Relaxed surfaces of Te2La6O6Se3Zn2 (Imm2)

Miller indices refer to the conventional cell with roughly a = 4.1 Å, b = 4.1 Å, c = 49.2 Å. A slab's termination, or an adsorbate's site, needn't be the most stable one. Unless it was free, the lattice is the bulk crystal's, which may come from another functional.

A (001) slab (12 La, 12 O, 6 Se, 4 Te and 4 Zn atoms), relaxed in r2SCAN with the first 26 atoms held:
38
Lattice="5.7896 0 0 0.046 5.7894 0 0 0 40.3293" pbc="T T F"
La 0 0 12.222
La 2.918 2.895 12.222
Te 2.895 0 14.316
Te 0.023 2.895 14.316
La 0 0 16.421
La 2.918 2.895 16.421
O 1.459 1.447 17.613
O 4.354 1.447 17.648
O 1.482 4.342 17.648
O 4.377 4.342 17.613
La 2.895 0 18.852
La 0.023 2.895 18.852
Se 0 0 20.58
Se 2.918 2.895 20.58
Zn 4.354 1.447 22.035
Zn 1.482 4.342 22.035
Se 2.895 0 23.474
Se 0.023 2.895 23.474
La 0 0 25.223
La 2.918 2.895 25.223
O 1.459 1.447 26.435
O 4.354 1.447 26.44
O 1.482 4.342 26.44
O 4.377 4.342 26.435
La 2.895 0 27.657
La 0.023 2.895 27.657
Te 0 0 7.984
La 2.895 0 9.796
La 0.023 2.895 9.797
O 1.482 1.47 11.013
O 4.33 1.471 11.005
O 1.506 4.319 11.005
O 4.353 4.319 11.013
Se 0 0 29.451
Se 2.918 2.895 29.45
Zn 4.692 1.783 30.866
Zn 1.144 4.006 30.866
Te 0.023 2.895 32.794

A (001) slab (6 La, 6 O, 3 Se, 2 Te and 2 Zn atoms), relaxed in r2SCAN with the first 12 atoms held:
19
Lattice="4.0775 0 0 0 4.1101 0 0 0 38.3593" pbc="T T F"
Te 0 0 12.346
La 2.039 2.055 14.451
O 2.039 0 15.643
O 0 2.055 15.678
La 0 0 16.882
Se 2.039 2.055 18.61
Zn 0 2.055 20.065
Se 0 0 21.504
La 2.039 2.055 23.253
O 2.039 0 24.465
O 0 2.055 24.47
La 0 0 25.688
La 0 0 7.89
O 0 2.055 9.043
O 2.039 0 9.054
La 2.039 2.055 10.306
Se 2.039 2.055 27.36
Zn 0 2.055 28.877
Te 0 0 30.503

A (1 0 11) slab (24 La, 24 O, 12 Se, 8 Te and 8 Zn atoms), relaxed in r2SCAN with the first 38 atoms held:
76
Lattice="4.1101 0 0 -2.055 33.3543 0 0 0 26.4386" pbc="T T F"
Zn 2.055 9.501 10.838
O 2.055 3.486 10.884
Zn 0 30.839 10.94
O 0 24.849 11.008
O 2.055 15.816 11.066
Se 2.055 7.043 11.36
Se 0 28.391 11.471
La 2.055 1.215 11.575
La 0 4.388 11.702
La 0 22.571 11.693
La 2.055 13.55 11.762
Te 2.055 19.641 11.786
La 2.055 25.741 11.818
Te 0 10.721 11.946
La 0 16.721 11.888
Se 2.055 31.904 11.908
O 0 2.112 12.389
O 2.055 23.453 12.494
O 0 14.453 12.582
O 2.055 0.745 13.902
Zn 2.055 6.759 13.857
O 0 22.108 14.027
Zn 0 28.097 13.958
O 2.055 13.075 14.085
Se 2.055 4.301 14.378
Se 0 25.649 14.489
La 0 31.828 14.593
La 0 1.646 14.72
La 0 19.829 14.711
La 2.055 10.808 14.78
Te 2.055 16.9 14.805
La 2.055 22.999 14.836
La 0 13.979 14.906
Se 2.055 29.162 14.926
Te 0 7.979 14.964
O 2.055 32.724 15.407
O 2.055 20.711 15.513
O 0 11.711 15.6
O 2.055 6.213 7.974
O 2.055 18.672 8.132
O 0 27.499 8.058
Zn 0 33.197 8.299
Se 2.055 9.582 8.372
Zn 2.055 11.902 8.386
Se 0 1.256 8.469
Te 0 13.521 8.521
Se 0 30.891 8.464
La 2.055 3.998 8.609
La 0 7.095 8.749
Te 2.055 22.394 8.689
La 0 25.242 8.726
La 2.055 16.508 8.793
La 2.055 28.36 8.811
La 0 19.624 8.863
O 0 4.797 9.294
O 2.055 26.105 9.424
O 0 17.26 9.52
O 0 31.377 16.923
O 2.055 10.327 17.102
O 0 19.382 17.052
Zn 0 25.362 17.237
Se 2.055 1.496 17.299
Se 0 22.848 17.423
Zn 2.055 3.9 17.495
La 0 29.123 17.711
La 2.055 32.302 17.662
Te 2.055 14.101 17.797
La 0 17.178 17.849
La 2.055 20.381 17.764
La 2.055 8.053 17.901
La 0 11.233 17.87
Se 2.055 26.512 17.993
Te 0 5.256 18.345
O 2.055 30.072 18.396
O 2.055 18.053 18.508
O 0 9.002 18.567

A (0 1 11) slab (24 La, 24 O, 12 Se, 8 Te and 8 Zn atoms), relaxed in r2SCAN with the first 38 atoms held:
76
Lattice="4.0775 0 0 2.0388 33.4749 0 0 0 26.4369" pbc="T T F"
O 2.039 7.72 10.851
O 2.039 19.777 10.957
O 4.078 28.81 11.045
Se 2.039 4.15 11.333
Se 2.039 16.201 11.445
La 2.039 10.001 11.549
La 4.078 6.818 11.677
La 2.039 22.044 11.668
La 4.078 31.098 11.737
La 4.078 18.863 11.793
Te 4.078 24.985 11.762
Te 4.078 0.464 11.922
Se 4.078 12.679 11.884
La 2.039 27.916 11.864
Zn 4.078 3.067 12.325
O 4.078 9.104 12.371
Zn 4.078 15.128 12.427
O 4.078 21.139 12.496
O 2.039 30.205 12.554
O 2.039 10.495 13.883
O 2.039 22.552 13.988
O 4.078 31.586 14.077
Se 2.039 6.926 14.364
Se 2.039 18.977 14.476
La 2.039 12.776 14.58
La 4.078 9.593 14.709
La 2.039 24.819 14.699
La 2.039 0.399 14.768
La 4.078 21.639 14.825
Te 4.078 27.76 14.793
Se 4.078 15.454 14.915
La 2.039 30.692 14.895
Te 4.078 3.239 14.954
Zn 4.078 5.842 15.356
O 4.078 11.879 15.402
Zn 4.078 17.903 15.459
O 4.078 23.915 15.527
O 2.039 32.981 15.585
O 2.039 5.086 7.852
O 2.039 17.081 7.971
O 4.078 26.054 8.057
Se 2.039 1.49 8.276
Se 2.039 13.566 8.357
La 4.078 4.139 8.538
La 2.039 7.335 8.6
La 4.078 16.108 8.672
La 2.039 19.287 8.689
La 2.039 25.167 8.741
Te 4.078 22.184 8.773
La 4.078 28.352 8.776
Te 2.039 31.075 8.843
Zn 4.078 0.32 9.021
Se 4.078 9.901 8.983
Zn 4.078 12.346 9.041
O 4.078 6.389 9.336
O 4.078 18.39 9.47
O 2.039 27.404 9.534
O 2.039 13.232 16.97
O 2.039 25.349 17.065
O 2.039 0.811 17.162
La 2.039 15.53 17.531
La 4.078 12.428 17.682
La 2.039 27.703 17.725
La 2.039 3.08 17.796
La 4.078 24.559 17.794
Se 2.039 9.762 17.859
Se 4.078 18.012 17.927
Se 2.039 21.737 17.879
Te 4.078 30.532 17.886
La 2.039 33.403 17.864
Te 4.078 5.889 18.052
Zn 4.078 8.372 18.142
Zn 4.078 20.338 18.067
O 4.078 14.643 18.321
O 4.078 2.214 18.537
O 4.078 26.748 18.461
